Relaxed structures: Na2CdSiSe4

In Na2CdSiSe4, every Cd atom was replaced by Zn or Pb. Each began in the structure of Na2CdSiSe4, and the atoms and the lattice relaxed within its symmetry.

Na2CdSiSe4 (I-42m), relaxed in HSE06 (VASP):
{"group": "I-42m", "cell": {"a": 5.791, "c": 13.424}, "sites": [["Cd", "2a", 0, 0, 0], ["Na", "4d", 0, 0.5, 0.25], ["Se", "8i", 0.2189, 0.2189, 0.6045], ["Si", "2b", 0, 0, 0.5]]}

Na2CdSiSe4 (I-42m), relaxed in LAK (VASP):
{"group": "I-42m", "cell": {"a": 5.866, "c": 13.222}, "sites": [["Cd", "2a", 0, 0, 0], ["Na", "4d", 0, 0.5, 0.25], ["Se", "8i", 0.2173, 0.2173, 0.607], ["Si", "2b", 0, 0, 0.5]]}

Na2ZnSiSe4 (I-42m), relaxed in PBEsol (VASP):
{"group": "I-42m", "cell": {"a": 5.503, "c": 13.658}, "sites": [["Na", "4d", 0, 0.5, 0.25], ["Se", "8i", 0.2347, 0.2347, 0.6009], ["Si", "2b", 0, 0, 0.5], ["Zn", "2a", 0, 0, 0]]}

Na2ZnSiSe4 (I-42m), relaxed in r2SCAN (VASP):
{"group": "I-42m", "cell": {"a": 5.539, "c": 13.563}, "sites": [["Na", "4d", 0, 0.5, 0.25], ["Se", "8i", 0.2332, 0.2332, 0.6011], ["Si", "2b", 0, 0, 0.5], ["Zn", "2a", 0, 0, 0]]}

Na2ZnSiSe4 (I-42m), relaxed in WC (GPAW):
{"group": "I-42m", "cell": {"a": 5.502, "c": 13.706}, "sites": [["Na", "4d", 0, 0.5, 0.25], ["Se", "8i", 0.2351, 0.2351, 0.6006], ["Si", "2b", 0, 0, 0.5], ["Zn", "2a", 0, 0, 0]]}

Na2PbSiSe4 (I-42m), unstable to distortion according to a learned potential, relaxed in PBEsol (VASP):
{"group": "I-42m", "cell": {"a": 6.214, "c": 12.682}, "sites": [["Na", "4d", 0, 0.5, 0.25], ["Pb", "2a", 0, 0, 0], ["Se", "8i", 0.2038, 0.2038, 0.6118], ["Si", "2b", 0, 0, 0.5]]}

Na2PbSiSe4 (I-42m), unstable to distortion according to a learned potential, relaxed in r2SCAN (VASP):
{"group": "I-42m", "cell": {"a": 6.278, "c": 12.489}, "sites": [["Na", "4d", 0, 0.5, 0.25], ["Pb", "2a", 0, 0, 0], ["Se", "8i", 0.202, 0.202, 0.6128], ["Si", "2b", 0, 0, 0.5]]}

Na2PbSiSe4 (I-42m), unstable to distortion according to a learned potential, relaxed in WC (GPAW):
{"group": "I-42m", "cell": {"a": 6.21, "c": 12.758}, "sites": [["Na", "4d", 0, 0.5, 0.25], ["Pb", "2a", 0, 0, 0], ["Se", "8i", 0.2041, 0.2041, 0.6112], ["Si", "2b", 0, 0, 0.5]]}

Na2PbSiSe4 (I-42m), unstable to distortion according to a learned potential, relaxed in LAK (VASP):
{"group": "I-42m", "cell": {"a": 6.387, "c": 12.222}, "sites": [["Na", "4d", 0, 0.5, 0.25], ["Pb", "2a", 0, 0, 0], ["Se", "8i", 0.1999, 0.1999, 0.6155], ["Si", "2b", 0, 0, 0.5]]}

Na2ZnSiSe4 (I-42m), held on the lattice of Na2CdSiSe4, relaxed in HSE06 (VASP):
{"group": "I-42m", "cell": {"a": 5.791, "c": 13.425}, "sites": [["Na", "4d", 0, 0.5, 0.25], ["Se", "8i", 0.2291, 0.2291, 0.5994], ["Si", "2b", 0, 0, 0.5], ["Zn", "2a", 0, 0, 0]]}

Na2ZnSiSe4 (I-42m), held on the lattice of Na2CdSiSe4, relaxed in PBEsol (VASP):
{"group": "I-42m", "cell": {"a": 5.732, "c": 13.482}, "sites": [["Na", "4d", 0, 0.5, 0.25], ["Se", "8i", 0.2323, 0.2323, 0.5995], ["Si", "2b", 0, 0, 0.5], ["Zn", "2a", 0, 0, 0]]}

Na2ZnSiSe4 (I-42m), held on the lattice of Na2CdSiSe4, relaxed in r2SCAN (VASP):
{"group": "I-42m", "cell": {"a": 5.783, "c": 13.364}, "sites": [["Na", "4d", 0, 0.5, 0.25], ["Se", "8i", 0.2304, 0.2304, 0.5999], ["Si", "2b", 0, 0, 0.5], ["Zn", "2a", 0, 0, 0]]}

Na2ZnSiSe4 (I-42m), held on the lattice of Na2CdSiSe4, relaxed in WC (GPAW):
{"group": "I-42m", "cell": {"a": 5.727, "c": 13.543}, "sites": [["Na", "4d", 0, 0.5, 0.25], ["Se", "8i", 0.2327, 0.2327, 0.5992], ["Si", "2b", 0, 0, 0.5], ["Zn", "2a", 0, 0, 0]]}
